Relaxed surfaces of BaNiGe (Pnma)

Miller indices refer to the conventional cell with roughly a = 6.0 Å, b = 4.2 Å, c = 12.0 Å. A slab's termination, or an adsorbate's site, needn't be the most stable one. Unless it was free, the lattice is the bulk crystal's, which may come from another functional.

A (001) slab with H added as an adsorbate (Ba8Ge8HNi8), relaxed in RPBE with the first 14 atoms held:
25
Lattice="4.27 6.1306 0 -4.27 6.1306 0 0 0 25.5084" pbc="T T F"
Ba -3.202 6.899 6.76
Ba 1.067 6.899 6.76
Ge -1.067 3.987 7.048
Ge -1.067 10.117 7.048
Ni 1.067 3.67 7.978
Ni 1.067 9.8 7.978
Ni -1.067 2.409 8.843
Ni -1.067 8.54 8.843
Ge 1.067 2.217 9.878
Ge 1.067 8.348 9.878
Ba -1.067 5.341 10.295
Ba 3.202 5.341 10.295
Ba -1.067 2.276 12.713
Ba -1.067 8.406 12.713
Ge -3.202 5.252 13.127
Ge 1.067 5.286 13.164
Ni -1.08 5.462 14.16
Ni 3.215 5.462 14.16
H 1.067 2.261 14.301
Ni -3.203 6.933 14.911
Ni 1.067 6.72 15.056
Ge -1.066 6.984 15.977
Ge 3.201 6.984 15.977
Ba 1.068 10.007 16.206
Ba 1.068 3.814 16.298

A (001) slab with H added as an adsorbate (Ba8Ge8HNi8), relaxed in RPBE with the first 14 atoms held:
25
Lattice="4.27 6.1306 0 -4.27 6.1306 0 0 0 25.5084" pbc="T T F"
Ba -3.202 6.899 6.76
Ba 1.067 6.899 6.76
Ge -1.067 3.987 7.048
Ge -1.067 10.117 7.048
Ni 1.067 3.67 7.978
Ni 1.067 9.8 7.978
Ni -1.067 2.409 8.843
Ni -1.067 8.54 8.843
Ge 1.067 2.217 9.878
Ge 1.067 8.348 9.878
Ba -1.067 5.341 10.295
Ba 3.202 5.341 10.295
Ba -1.067 2.276 12.713
Ba -1.067 8.406 12.713
Ge -3.211 5.253 13.104
Ge 1.076 5.253 13.104
Ni -1.068 5.512 14.056
Ni 3.202 5.491 14.121
Ni -3.217 6.714 14.99
Ni 1.082 6.714 14.99
Ge -1.068 6.984 15.999
Ge 3.202 6.965 16.003
Ba 1.013 3.935 16.297
Ba 1.122 10.066 16.297
H -1.068 5.771 17.22

A (001) slab with H added as an adsorbate (Ba8Ge8HNi8), relaxed in RPBE with the first 14 atoms held:
25
Lattice="4.27 6.1306 0 -4.27 6.1306 0 0 0 25.5084" pbc="T T F"
Ba -3.202 6.899 6.76
Ba 1.067 6.899 6.76
Ge -1.067 3.987 7.048
Ge -1.067 10.117 7.048
Ni 1.067 3.67 7.978
Ni 1.067 9.8 7.978
Ni -1.067 2.409 8.843
Ni -1.067 8.54 8.843
Ge 1.067 2.217 9.878
Ge 1.067 8.348 9.878
Ba -1.067 5.341 10.295
Ba 3.202 5.341 10.295
Ba -1.067 2.276 12.713
Ba -1.067 8.406 12.713
Ge -3.208 5.206 13.15
Ge 1.074 5.205 13.151
Ni -1.067 5.469 14.068
Ni 3.203 5.511 14.096
Ni -3.203 6.646 15.036
Ni 1.069 6.646 15.036
Ge -1.067 6.917 15.932
Ge 3.203 7.101 15.864
Ba 1.167 3.789 16.522
Ba 0.969 9.919 16.52
H -1.067 10.01 17.894

A (001) slab with H added as an adsorbate (Ba8Ge8HNi8), relaxed in RPBE with the first 14 atoms held:
25
Lattice="4.27 6.1306 0 -4.27 6.1306 0 0 0 25.5084" pbc="T T F"
Ba -3.202 6.899 6.76
Ba 1.067 6.899 6.76
Ge -1.067 3.987 7.048
Ge -1.067 10.117 7.048
Ni 1.067 3.67 7.978
Ni 1.067 9.8 7.978
Ni -1.067 2.409 8.843
Ni -1.067 8.54 8.843
Ge 1.067 2.217 9.878
Ge 1.067 8.348 9.878
Ba -1.067 5.341 10.295
Ba 3.202 5.341 10.295
Ba -1.067 2.276 12.713
Ba -1.067 8.406 12.713
Ge 1.052 5.273 13.131
Ge -3.205 5.28 13.185
Ni 3.197 5.504 14.13
Ni -1.074 5.511 14.159
Ni 1.07 6.543 15.148
Ni -3.196 6.535 15.295
Ge 3.173 7.245 15.869
Ge -1.023 7.02 16.019
Ba 1.085 3.742 16.292
Ba 1.091 9.819 16.308
H -3.906 6.469 16.739
